Relaxed point defects in Sc6TcPd5 (Cmmm)

Each is one defect in a periodic cell, named by the atoms that it adds and removes. Nearby atoms may have rearranged, and its site needn't be the most stable one. Unless it was free, the lattice is the bulk crystal's, which may come from another functional.

One Sc vacancy (Pd20Sc23Tc4), relaxed in PBEsol:
47
Lattice="-2.3022 6.8908 6.4836 -2.3022 6.8908 -6.4836 -11.5109 6.8908 0" pbc="T T T"
Sc -2.302 6.88 -4.897
Sc -4.548 9.199 -4.88
Sc -11.511 11.534 -4.891
Pd -4.632 6.916 -3.26
Pd -6.89 9.188 -3.286
Pd -2.265 4.56 -3.23
Pd -9.249 11.46 -3.231
Pd -11.512 13.783 -3.248
Pd -13.825 16.04 -3.2
Sc -4.59 4.645 -1.599
Sc -6.907 6.896 -1.578
Sc -9.2 9.133 -1.619
Sc -4.62 9.138 -1.593
Sc -6.919 11.527 -1.605
Sc -13.801 13.793 -1.585
Sc -9.221 13.793 -1.58
Sc -11.499 16.044 -1.608
Sc -11.51 11.531 -1.46
Pd -6.937 4.599 -0.019
Pd -2.349 4.572 -0.013
Tc -9.213 6.893 -0.004
Tc -4.602 6.895 0.009
Pd -11.517 9.147 -0.032
Pd -6.926 9.199 0.03
Pd -9.156 11.464 -0.022
Pd -4.574 11.473 -0.023
Tc -11.51 13.841 -0.031
Tc -6.913 13.79 0.011
Pd -13.818 16.104 -0.013
Pd -9.187 16.076 0.039
Sc -4.636 4.646 1.605
Sc -6.932 6.907 1.591
Sc -4.575 9.124 1.603
Sc -9.292 9.217 1.601
Sc -6.879 11.534 1.602
Sc -13.726 13.692 1.584
Sc -9.28 13.695 1.587
Sc -11.519 16.038 1.578
Pd -4.593 6.895 3.234
Pd -6.913 9.216 3.209
Pd -13.814 16.123 3.247
Pd -2.384 4.557 3.28
Pd -9.124 11.463 3.281
Pd -11.51 13.828 3.254
Sc -11.514 11.538 4.742
Sc -2.308 6.899 4.9
Sc -4.617 9.139 4.881
